Relaxed structures from a DFT study of these cases:
- an O vacancy with added H near the interface of amorphous Al2O3 on amorphous InGaZnO4
- an O vacancy near the interface of amorphous Al2O3 on amorphous InGaZnO4

They can include metastable forms and reference structures, such as a clean host or a free molecule. Learned potentials proposed many of the starting structures, and made any amorphous part.

A periodic cell (Al52Ga20HIn20O157Zn20, charge +1), relaxed in r2SCAN:
270
Lattice="11 0 0 0 11 0 0 0 25.6374" pbc="T T T"
O 7.617 9.521 0.209
O 0.327 9.95 0.203
Ga 8.304 3.803 0.333
In 2.593 3.968 0.512
O 5.681 7.186 0.561
Zn 3.633 0.555 0.719
Zn 7.093 0.311 0.78
Ga 5.709 5.318 1.083
O 8.975 5.382 1.079
In 3.589 7.537 1.096
O 1.419 7.753 1.136
In 9.453 9.125 1.055
O 5.932 3.266 1.175
In 10.975 6.174 1.214
O 3.857 5.405 1.321
O 3.147 2.229 1.647
O 9.116 2.698 1.588
O 3.369 9.824 1.597
O 0.445 0.997 1.726
Zn 0.013 2.92 1.653
Zn 1.488 9.683 1.846
O 0.975 4.492 2.168
O 5.829 0.332 2.345
O 8.772 10.697 2.376
O 9.654 7.593 2.533
Ga 5.795 2.164 2.587
O 6.401 5.594 2.853
Zn 8.447 5.88 2.95
Ga 10.357 0.35 3.054
O 4.307 7.713 3.099
Ga 2.848 2.055 3.44
Zn 8.855 2.929 3.494
O 0.383 9.773 3.471
In 4.272 9.9 3.51
O 1.027 6.739 3.687
O 7.17 2.137 3.822
O 4.591 2.735 3.901
Zn 4.982 4.75 3.971
Ga 1.345 4.897 3.975
Ga 10.728 8.027 3.989
In 7.354 10.965 4.12
O 2.918 0.394 4.168
O 9.384 4.605 4.216
O 1.629 3.034 4.346
Zn 2.846 7.16 4.256
In 6.031 7.351 4.334
O 10.107 1.524 4.442
O 6.023 9.416 4.476
O 3.206 5.239 4.596
O 7.954 6.942 4.971
Zn 1.589 10.233 5.02
O 2.942 8.862 5.132
O 8.775 10.087 5.405
Ga 5.688 2.476 5.51
O 6.159 4.277 5.536
Zn 0.125 2.997 5.637
O 10.7 8.203 5.798
O 6.503 0.915 5.916
O 0.853 4.933 5.892
In 8.282 5.024 5.917
O 5.093 6.842 6.195
In 9.764 0.59 6.408
In 2.794 4.132 6.433
O 4.128 2.426 6.649
In 8.66 8.295 6.58
Zn 0.287 6.552 6.72
O 0.825 10.799 6.727
In 3.837 8.286 6.947
O 9.709 2.689 6.999
Zn 2.711 0.939 7.077
O 1.505 2.576 7.177
O 9.409 6.337 7.321
Zn 5.667 5.386 7.376
O 4.124 10.397 7.357
O 1.736 7.652 7.621
In 6.275 10.848 7.648
O 7.404 4.516 7.79
O 7.024 8.87 7.822
Ga 0.757 9.257 7.791
O 8.363 0.488 8.036
O 4 4.581 8.192
In 8.027 2.604 8.424
Ga 4.328 2.663 8.613
O 10.056 9.03 8.552
O 6.022 1.884 8.688
In 0.219 3.084 8.738
Zn 8.599 5.602 8.936
O 3.223 1.144 9.111
O 4.181 8.273 9.055
O 1.866 9.744 9.305
Ga 3.796 10.175 9.259
O 9.419 3.904 9.57
O 5.944 6.026 9.555
Zn 2.17 7.649 9.614
In 6.299 8.154 9.649
O 10.809 1.263 9.71
In 9.271 10.896 9.815
Zn 1.514 0.519 10.007
O 5.576 10.394 9.983
O 1.595 3.897 10.098
Ga 4.377 5.21 10.13
Ga 9.931 7.905 10.118
O 8.276 7.058 10.226
O 4.373 3.348 10.448
O 0.424 6.929 10.425
Zn 6.103 1.363 10.601
O 8.066 1.531 10.581
O 3.054 6.384 10.807
O 9.796 9.425 11.192
Ga 2.738 2.947 11.277
Zn 7.029 5.789 11.388
In 9.176 3.008 11.482
In 1.12 5.328 11.628
O 3.39 9.243 11.619
O 2.079 1.288 11.688
Ga 4.254 7.366 11.99
O 5.981 8.256 11.977
Zn 5.032 10.283 12.05
O 5.176 5.699 12.065
O 5.211 1.235 12.273
O 10.916 3.46 12.363
O 8.018 4.486 12.373
O 2.645 4.112 12.71
Ga 9.964 9.405 13.018
Ga 1.023 1.079 13.128
Ga 2.282 9.075 13.082
O 10.309 0.251 13.294
Zn 4.34 4.58 13.43
O 0.539 8.42 13.495
O 0.4 5.652 13.649
O 3.315 7.571 13.567
Ga 6.741 8.528 13.727
Ga 5.994 1.797 13.803
O 8.538 8.645 13.808
O 7.838 2.051 13.87
O 5.898 10.171 13.923
O 1.94 10.683 13.932
Al 7.754 3.974 14.049
O 5.897 3.66 14.144
Al 0.118 3.945 14.089
O 0.878 2.317 14.434
Al 0.559 7.045 14.697
In 9.484 1.278 14.932
O 9.483 3.661 14.871
O 7.511 5.532 15.014
O 5.756 7.682 15.207
Al 3.752 7.494 15.345
Al 4.939 10.452 15.335
O 5.117 1.234 15.409
O 4.189 5.66 15.354
O 3.482 9.401 15.375
O 2.022 6.79 15.657
Al 2.011 10.38 15.69
Al 5.884 5.481 15.841
O 10.226 7.295 15.819
O 3.118 3.357 15.91
O 0.733 4.243 16.016
Al 2.513 5.058 16.076
Al 8.645 6.473 16.105
Al 1.484 2.476 16.162
O 8.9 10.759 16.327
O 2.323 0.933 16.392
O 0.526 9.654 16.364
Al 4.599 2.596 16.496
O 8.159 8.165 16.528
Al 9.719 9.077 16.535
O 10.694 1.902 16.658
Al 9.956 3.591 16.695
O 5.81 3.9 16.829
Al 6.457 8.134 16.906
O 5.522 9.758 16.866
O 8.169 2.53 17.109
O 8.9 5.012 17.173
O 6.588 6.308 17.325
O 3.975 7.61 17.343
Al 8.313 0.858 17.622
H 6.349 10.714 17.632
Al 7.368 4.009 17.654
O 2.784 10.112 17.849
O 2.527 5.211 17.857
Al 4.224 9.214 17.981
O 4.356 1.757 18.066
O 1.645 2.582 18.143
Al 1.049 9.569 18.112
Al 2.632 0.963 18.252
O 6.883 0.121 18.369
Al 2.748 6.85 18.396
O 10.366 3.514 18.537
O 10.171 9.107 18.489
O 1.356 7.908 18.557
Al 10.958 1.81 18.708
Al 1.213 4.3 18.713
O 6.617 8.385 18.716
O 0.91 0.205 18.853
O 9.427 0.85 18.947
O 0.135 5.715 18.911
Al 7.174 6.684 19.058
Al 9.463 5.007 19.244
O 8.927 6.788 19.233
O 7.513 4.618 19.313
Al 10.681 7.389 19.251
O 4.579 9.334 19.726
Al 9.544 10.289 19.733
Al 4.88 1.594 19.754
Al 6.453 9.846 19.847
O 3.488 6.746 20.009
O 3.257 0.802 20.099
O 5.986 6.329 20.33
O 1.931 4.256 20.389
O 0.513 1.936 20.496
O 5.918 2.846 20.496
O 8.075 9.981 20.522
O 5.827 0.415 20.688
Al 1.034 0.222 20.759
Al 6.158 4.618 20.833
Al 4.921 7.697 20.834
O 1.95 9.649 20.781
O 9.777 4.713 20.972
O 0.035 7.463 20.988
Al 2.97 5.491 21.13
Al 3.632 10.194 21.075
O 10.491 10.409 21.144
Al 1.345 3.021 21.536
O 6.241 8.755 21.496
O 4.388 4.582 21.679
Al 6.683 1.655 21.821
Al 0.045 5.786 21.839
Al 1.564 8.159 21.78
O 3.639 8.415 21.993
O 1.821 6.344 22.157
Al 7.641 9.582 22.189
O 8.31 2.371 22.255
O 7.197 4.872 22.315
Al 8.876 4.231 22.432
O 2.741 2.483 22.534
O 1.122 0.429 22.554
O 0.496 4.04 22.66
O 3.967 10.969 22.723
Al 10.653 10.268 22.93
O 7.02 0.103 22.962
Al 4.196 3.378 22.958
O 9.111 9.102 23.05
O 5.648 2.376 23.119
O 9.781 5.96 23.108
Al 2.568 0.88 23.333
O 0.773 8.848 23.284
O 5.06 6.555 23.357
Al 4.173 8.003 23.633
Al 6.571 5.821 23.697
Al 9.3 7.479 23.811
Al 5.421 10.888 23.774
Al 8.782 1.786 23.891
O 10.072 0.59 24.171
O 9.358 3.581 24.204
O 7.584 7.214 24.184
O 5.396 9.179 24.259
Al 0.138 3.992 24.359
O 4.119 3.514 24.704
O 2.857 8.064 24.755
O 2.233 0.572 24.985
Al 5.767 2.666 25.039
Al 1.075 8.402 25.031
O 6.693 4.65 25.062
O 5.25 0.856 25.246
O 7.555 1.984 25.17
O 1.024 5.213 25.226
Al 6.59 8.278 25.218
O 0.65 2.621 25.338
O 10.3 7.681 25.253
Al 0.522 0.785 25.512

A periodic cell (Al52Ga20HIn20O157Zn20, charge +3), relaxed in r2SCAN:
270
Lattice="11 0 0 0 11 0 0 0 25.6374" pbc="T T T"
O 7.603 9.488 0.22
O 0.311 9.926 0.247
Ga 8.332 3.765 0.307
In 2.615 3.952 0.493
O 5.719 7.181 0.646
Zn 7.009 0.269 0.705
Zn 3.596 0.532 0.679
In 9.438 9.1 1.048
Ga 5.726 5.299 1.077
O 8.999 5.345 1.087
In 3.603 7.506 1.093
O 5.896 3.24 1.177
In 10.979 6.153 1.173
O 1.422 7.725 1.16
O 3.873 5.374 1.36
O 3.135 2.201 1.64
O 9.124 2.672 1.597
Zn 0.024 2.912 1.633
O 3.362 9.82 1.614
O 0.455 0.988 1.744
Zn 1.485 9.652 1.851
O 0.962 4.487 2.19
O 5.838 0.296 2.365
O 8.783 10.645 2.424
O 9.646 7.571 2.547
Ga 5.786 2.133 2.573
O 6.408 5.572 2.876
Zn 8.458 5.848 2.926
Ga 10.359 0.337 3.048
O 4.297 7.7 3.114
Ga 2.841 2.027 3.424
Zn 8.831 2.911 3.473
O 0.386 9.759 3.491
In 4.278 9.891 3.503
O 7.15 2.119 3.834
O 1.011 6.724 3.76
O 4.583 2.712 3.895
Zn 4.953 4.723 3.926
Ga 1.346 4.881 3.977
Ga 10.719 8.026 3.989
In 7.348 10.934 4.096
O 2.941 0.39 4.206
O 9.349 4.571 4.244
Zn 2.833 7.152 4.246
In 6.022 7.331 4.309
O 1.658 3.018 4.373
O 10.106 1.5 4.457
O 6.009 9.398 4.507
O 3.202 5.226 4.613
O 7.931 6.939 4.989
Zn 1.595 10.233 5.003
O 2.929 8.849 5.139
O 8.747 10.062 5.422
Ga 5.692 2.447 5.481
O 6.126 4.26 5.535
Zn 0.107 2.964 5.613
O 10.676 8.193 5.812
O 6.534 0.91 5.929
O 0.837 4.88 5.907
In 8.226 5.02 5.903
O 5.107 6.831 6.195
In 9.743 0.561 6.393
In 2.782 4.054 6.393
O 4.135 2.378 6.648
In 8.641 8.27 6.575
Zn 0.261 6.513 6.671
O 0.793 10.77 6.704
In 3.828 8.257 6.925
O 9.715 2.633 7.01
Zn 2.719 0.897 7.072
O 1.5 2.516 7.173
Zn 5.63 5.334 7.347
O 9.386 6.308 7.31
O 4.117 10.36 7.35
O 1.714 7.614 7.58
In 6.257 10.811 7.623
Ga 0.725 9.21 7.728
O 7.391 4.475 7.778
O 7.018 8.843 7.809
O 8.35 0.448 8.028
O 3.969 4.545 8.163
In 8.018 2.566 8.405
O 10.033 9.016 8.526
Ga 4.317 2.631 8.605
O 6.019 1.863 8.677
In 0.201 3.031 8.72
Zn 8.594 5.556 8.925
O 4.163 8.229 9.03
O 3.239 1.084 9.117
O 1.843 9.694 9.253
Ga 3.788 10.121 9.261
O 5.901 5.991 9.527
O 10.837 1.188 9.631
O 9.397 3.85 9.559
Zn 2.113 7.616 9.563
In 6.266 8.11 9.607
In 9.287 10.876 9.781
O 5.616 10.328 9.911
Zn 1.531 0.458 9.998
O 1.563 3.869 10.053
Ga 4.322 5.186 10.11
Ga 9.886 7.893 10.088
O 8.232 7.051 10.16
O 4.328 3.326 10.422
O 0.358 6.888 10.352
Zn 6.111 1.285 10.55
O 8.074 1.49 10.546
O 2.997 6.379 10.764
O 9.738 9.415 11.161
Ga 2.695 2.927 11.258
Zn 6.955 5.776 11.344
In 9.101 2.986 11.506
In 1.062 5.301 11.572
O 3.382 9.282 11.561
O 2.017 1.275 11.673
Ga 4.204 7.356 11.944
O 5.945 8.242 11.935
O 5.107 5.69 12.022
Zn 5.066 10.227 12.056
O 5.225 1.164 12.205
O 10.852 3.497 12.325
O 7.993 4.538 12.313
O 2.604 4.115 12.659
Ga 9.939 9.396 12.997
Ga 0.995 1.045 13.138
Ga 2.285 9.116 13.053
O 10.265 0.229 13.312
Zn 4.281 4.592 13.444
O 0.53 8.432 13.43
O 3.315 7.625 13.529
O 0.382 5.672 13.573
Ga 6.01 1.813 13.7
O 7.865 2.102 13.696
Ga 6.74 8.47 13.69
O 8.537 8.531 13.711
O 5.995 10.152 13.931
O 1.92 10.678 13.946
O 5.88 3.65 14.037
Al 7.708 4.036 13.995
Al 0.081 3.981 14.062
O 0.797 2.327 14.383
Al 0.576 7.048 14.615
O 9.43 3.703 14.844
In 9.472 1.412 14.885
O 7.499 5.6 14.935
O 5.813 7.654 15.207
O 5.158 1.289 15.313
O 4.178 5.726 15.275
Al 3.743 7.551 15.324
O 3.552 9.448 15.314
Al 5.016 10.501 15.334
O 2.018 6.845 15.6
Al 2.078 10.4 15.723
O 3.103 3.419 15.765
Al 5.882 5.705 15.793
O 10.278 7.211 15.804
O 0.711 4.28 15.929
H 7.825 10.503 15.869
Al 2.496 5.103 16.018
Al 1.466 2.527 16.1
Al 8.619 6.5 16.056
O 8.512 0.031 16.296
O 2.309 0.999 16.326
Al 4.636 2.732 16.348
O 8.269 8.294 16.439
O 0.545 9.655 16.366
O 10.646 1.933 16.605
Al 9.963 8.806 16.645
Al 9.912 3.629 16.698
O 5.806 4.085 16.714
O 5.613 9.781 16.83
Al 6.576 8.25 16.929
O 8.1 2.675 17.146
O 8.923 5.09 17.131
O 6.737 6.417 17.29
O 3.992 7.646 17.296
Al 7.333 4.201 17.601
O 2.825 10.162 17.716
Al 7.993 1.053 17.788
O 2.523 5.242 17.792
O 4.376 1.945 17.901
Al 4.281 9.271 17.913
O 1.621 2.631 18.059
Al 1.137 9.616 18.132
Al 2.715 1.1 18.177
Al 2.785 6.867 18.367
O 10.353 3.536 18.51
O 10.21 9.089 18.477
O 6.574 0.48 18.622
Al 10.942 1.813 18.648
O 1.405 7.947 18.552
Al 1.238 4.321 18.696
O 6.765 8.478 18.713
O 0.938 0.229 18.821
O 9.395 0.819 18.811
O 0.167 5.735 18.891
Al 7.242 6.756 19.114
Al 9.493 5.037 19.249
O 7.528 4.716 19.285
O 8.994 6.834 19.274
Al 10.761 7.397 19.311
Al 5.209 1.499 19.452
O 4.603 9.322 19.669
Al 9.529 10.306 19.688
Al 6.438 9.932 19.826
O 3.421 0.895 19.876
O 3.5 6.729 19.966
O 5.994 6.36 20.317
O 0.516 1.935 20.439
O 6.061 2.789 20.436
O 1.944 4.255 20.367
O 8.055 10.128 20.526
Al 1.033 0.216 20.733
Al 6.19 4.605 20.798
Al 4.904 7.739 20.785
O 2.12 9.767 20.818
O 5.639 0.339 20.859
O 9.814 4.726 20.965
O 0.158 7.482 21.015
Al 3.818 10.477 20.961
Al 3.006 5.481 21.109
O 10.528 10.336 21.073
Al 1.351 3.006 21.503
O 6.263 8.752 21.467
O 4.434 4.558 21.637
Al 6.655 1.649 21.83
Al 1.72 8.189 21.798
Al 0.108 5.786 21.864
O 3.655 8.261 22.018
O 1.874 6.297 22.183
Al 7.638 9.598 22.171
O 8.317 2.338 22.256
O 7.231 4.859 22.296
Al 8.909 4.195 22.41
O 1.05 0.483 22.529
O 2.743 2.459 22.508
O 0.493 3.998 22.649
O 3.922 10.946 22.757
Al 4.196 3.365 22.929
Al 10.66 10.245 22.888
O 7.026 0.093 23.007
O 9.121 9.08 23.004
O 5.659 2.392 23.126
O 9.826 5.945 23.115
Al 2.52 0.859 23.318
O 0.828 8.876 23.285
O 5.063 6.445 23.553
Al 6.616 5.767 23.706
Al 4.181 7.912 23.652
Al 9.313 7.465 23.789
Al 5.396 10.835 23.764
Al 8.759 1.732 23.883
O 10.054 0.54 24.186
O 9.361 3.548 24.208
O 7.609 7.177 24.196
Al 0.144 3.952 24.346
O 5.393 9.127 24.257
O 4.11 3.486 24.691
O 2.865 8.039 24.784
O 2.192 0.529 24.972
Al 5.762 2.649 25.026
Al 1.086 8.403 25.03
O 6.731 4.613 25.09
O 5.245 0.819 25.246
O 7.549 1.959 25.183
O 1.038 5.167 25.227
O 10.312 7.673 25.242
Al 6.588 8.228 25.213
O 0.641 2.589 25.347
Al 0.491 0.756 25.51

A periodic cell (Al52Ga20HIn20O157Zn20, charge +3), relaxed in r2SCAN:
270
Lattice="11 0 0 0 11 0 0 0 25.6374" pbc="T T T"
O 7.581 9.457 0.229
Ga 8.291 3.762 0.327
O 0.293 9.898 0.251
In 2.591 3.922 0.481
O 5.648 7.114 0.519
Zn 6.99 0.25 0.707
Zn 3.575 0.524 0.682
Ga 5.692 5.269 1.063
O 8.945 5.353 1.071
In 3.562 7.478 1.091
O 1.398 7.707 1.141
In 9.426 9.081 1.061
O 5.905 3.239 1.153
In 10.95 6.134 1.18
O 3.841 5.347 1.331
O 3.129 2.194 1.639
O 9.099 2.676 1.605
O 3.34 9.804 1.595
Zn 0.003 2.896 1.661
O 0.416 0.972 1.752
Zn 1.466 9.623 1.863
O 0.931 4.485 2.185
O 5.815 0.296 2.341
O 8.77 10.624 2.429
O 9.646 7.544 2.541
Ga 5.771 2.129 2.555
O 6.387 5.584 2.839
Zn 8.435 5.829 2.941
Ga 10.347 0.307 3.077
O 4.29 7.697 3.085
Ga 2.844 2.034 3.436
Zn 8.837 2.896 3.503
O 0.379 9.736 3.503
In 4.249 9.887 3.495
O 1.032 6.726 3.741
O 7.138 2.111 3.812
O 4.591 2.711 3.882
Zn 4.971 4.721 3.946
Ga 1.329 4.884 3.984
Ga 10.714 7.993 3.997
In 7.347 10.933 4.112
O 2.905 0.383 4.198
O 9.351 4.572 4.243
O 1.623 3.02 4.338
Zn 2.856 7.137 4.275
In 6.018 7.337 4.294
O 10.082 1.478 4.47
O 5.996 9.406 4.478
O 3.199 5.21 4.584
O 7.918 6.919 4.984
Zn 1.571 10.215 5.048
O 2.932 8.853 5.132
O 8.733 10.053 5.443
Ga 5.759 2.46 5.468
O 6.175 4.28 5.507
Zn 0.144 2.931 5.633
O 10.636 8.15 5.806
O 0.849 4.902 5.933
In 8.272 5.015 5.942
O 6.631 0.936 5.956
O 5.066 6.858 6.143
In 9.725 0.548 6.437
In 2.812 4.088 6.401
O 4.191 2.389 6.583
In 8.619 8.25 6.567
Zn 0.264 6.538 6.737
O 0.752 10.752 6.73
In 3.852 8.313 6.929
Zn 2.811 0.95 7.037
O 9.759 2.63 7.024
O 1.541 2.505 7.141
Zn 5.659 5.404 7.342
O 4.164 10.423 7.32
O 9.363 6.342 7.383
O 1.71 7.684 7.635
In 6.347 10.859 7.677
O 7.424 4.438 7.779
O 7.049 8.862 7.844
Ga 0.756 9.286 7.877
O 8.445 0.437 8.139
O 4.018 4.546 8.088
In 8.104 2.574 8.476
Ga 4.431 2.723 8.531
O 6.091 1.883 8.655
In 0.266 3.086 8.706
O 10.111 9.09 8.751
Zn 8.496 5.575 9.004
O 4.173 8.326 9.03
O 3.326 1.213 9.1
Ga 3.838 10.23 9.224
O 5.972 6.117 9.281
O 1.919 9.83 9.289
O 9.477 3.889 9.58
Zn 2.257 7.655 9.589
In 6.285 8.155 9.652
O 10.874 1.296 9.755
O 5.633 10.412 9.906
Zn 1.611 0.603 9.998
O 1.711 3.912 9.964
In 9.354 10.924 9.978
Ga 4.68 5.275 10.256
O 8.332 7.036 10.33
Ga 9.974 7.936 10.261
O 4.58 3.405 10.39
O 0.524 7.017 10.48
Zn 6.124 1.419 10.575
O 8.086 1.551 10.585
O 3.205 6.394 10.775
Ga 2.895 2.998 11.126
O 9.66 9.418 11.411
In 9.359 2.896 11.516
In 1.265 5.342 11.548
O 3.343 9.339 11.593
O 2.249 1.368 11.656
O 5.873 8.428 11.932
O 5.42 5.879 12.039
Zn 7.508 6.138 11.967
Ga 4.22 7.454 11.991
Zn 5.043 10.303 12.046
O 0.076 3.659 12.24
O 5.346 1.177 12.281
O 8.134 4.367 12.418
O 2.828 4.174 12.532
O 10.158 1.079 12.739
Ga 0.994 1.32 12.949
Ga 2.159 9.178 12.988
Ga 9.697 9.046 13.232
Zn 4.445 4.661 13.335
O 8.285 7.777 13.351
O 0.479 8.369 13.41
O 3.233 7.677 13.542
O 0.674 5.652 13.625
Ga 6.633 8.45 13.732
Ga 5.994 1.798 13.847
O 1.629 10.748 13.836
O 5.91 3.644 13.968
Al 0.128 4.026 13.991
O 6.03 10.151 14.028
Al 7.752 3.951 14.093
O 0.914 2.447 14.383
O 7.747 2.067 14.46
Al 0.678 7.05 14.612
In 9.601 1.158 14.759
O 9.516 3.871 14.802
O 9.464 10.028 14.828
O 7.407 5.551 14.961
O 4.105 5.739 15.22
O 5.721 7.634 15.249
Al 3.682 7.6 15.337
O 3.475 9.539 15.281
O 5.048 1.291 15.407
Al 5 10.507 15.395
O 10.248 7.234 15.614
Al 1.967 10.462 15.572
O 2.011 6.889 15.722
O 3.069 3.427 15.842
Al 5.783 5.721 15.764
Al 8.652 6.483 15.888
Al 2.505 5.126 16.043
Al 1.467 2.547 16.103
O 0.725 4.316 16.065
O 2.219 0.98 16.345
Al 9.892 8.938 16.26
O 0.616 9.589 16.337
O 8.209 8.187 16.373
O 10.483 1.944 16.537
Al 4.547 2.713 16.45
H 7.421 2.238 16.632
Al 10.04 3.76 16.593
O 5.71 4.09 16.674
Al 6.55 8.244 16.939
O 5.554 9.747 16.87
O 8.865 5.089 17.056
O 3.953 7.671 17.311
O 6.611 6.339 17.372
O 7.676 2.662 17.471
Al 7.198 4.468 17.567
O 2.564 5.241 17.831
O 2.792 10.193 17.846
O 4.253 1.942 18.016
Al 4.227 9.281 17.953
O 1.517 2.611 18.062
Al 1.067 9.595 18.079
Al 2.591 1.038 18.206
Al 2.764 6.885 18.383
O 10.142 9.13 18.399
O 10.217 3.524 18.451
Al 10.83 1.833 18.645
O 1.372 7.944 18.576
O 6.386 0.387 18.724
Al 1.245 4.328 18.664
O 6.786 8.486 18.718
O 0.792 0.222 18.785
O 0.136 5.715 18.836
Al 7.597 1.62 18.934
O 9.221 0.957 18.968
Al 7.235 6.806 19.139
Al 9.482 5.025 19.241
O 7.513 4.696 19.297
O 8.976 6.808 19.287
Al 10.722 7.409 19.252
Al 5.003 1.336 19.542
Al 9.469 10.313 19.638
O 4.577 9.267 19.706
Al 6.371 9.879 19.871
O 3.271 0.821 19.974
O 3.514 6.706 19.983
O 6.45 2.514 20.227
O 6.011 6.348 20.333
O 0.451 1.929 20.425
O 1.911 4.227 20.354
O 7.99 10.22 20.548
Al 0.977 0.199 20.701
Al 6.272 4.609 20.766
Al 4.899 7.69 20.831
O 2.008 9.706 20.804
O 9.81 4.677 20.945
O 5.509 0.29 20.981
O 0.13 7.421 20.982
Al 3.033 5.411 21.066
Al 3.71 10.32 21.062
O 10.459 10.325 21.051
Al 1.303 2.978 21.49
O 4.492 4.373 21.458
O 6.286 8.704 21.456
Al 0.106 5.754 21.838
Al 1.659 8.153 21.771
Al 6.695 1.505 21.898
O 3.639 8.359 22
O 1.902 6.262 22.143
Al 7.632 9.57 22.178
O 8.34 2.269 22.282
O 7.247 4.808 22.276
Al 8.939 4.174 22.426
O 1.01 0.471 22.503
O 2.703 2.453 22.499
O 0.458 3.975 22.648
O 3.834 10.906 22.826
Al 4.191 3.308 22.884
Al 10.636 10.226 22.869
O 6.985 0.024 23.044
O 9.108 9.052 22.996
O 5.665 2.37 23.059
O 9.81 5.921 23.085
Al 2.456 0.859 23.331
O 5.031 6.425 23.28
O 0.794 8.843 23.271
Al 4.149 7.882 23.624
Al 6.573 5.75 23.653
Al 9.292 7.434 23.779
Al 5.333 10.792 23.78
Al 8.796 1.739 23.927
O 7.569 7.157 24.149
O 10.05 0.514 24.203
O 9.353 3.543 24.219
O 5.363 9.08 24.245
Al 0.136 3.939 24.357
O 4.106 3.474 24.641
O 2.836 7.972 24.754
O 2.152 0.527 24.985
Al 5.76 2.648 24.999
O 6.682 4.589 25.028
Al 1.058 8.373 25.022
O 5.221 0.82 25.227
O 7.536 1.945 25.175
O 1.025 5.162 25.218
O 10.28 7.648 25.233
Al 6.578 8.21 25.2
O 0.621 2.577 25.356
Al 0.462 0.733 25.538
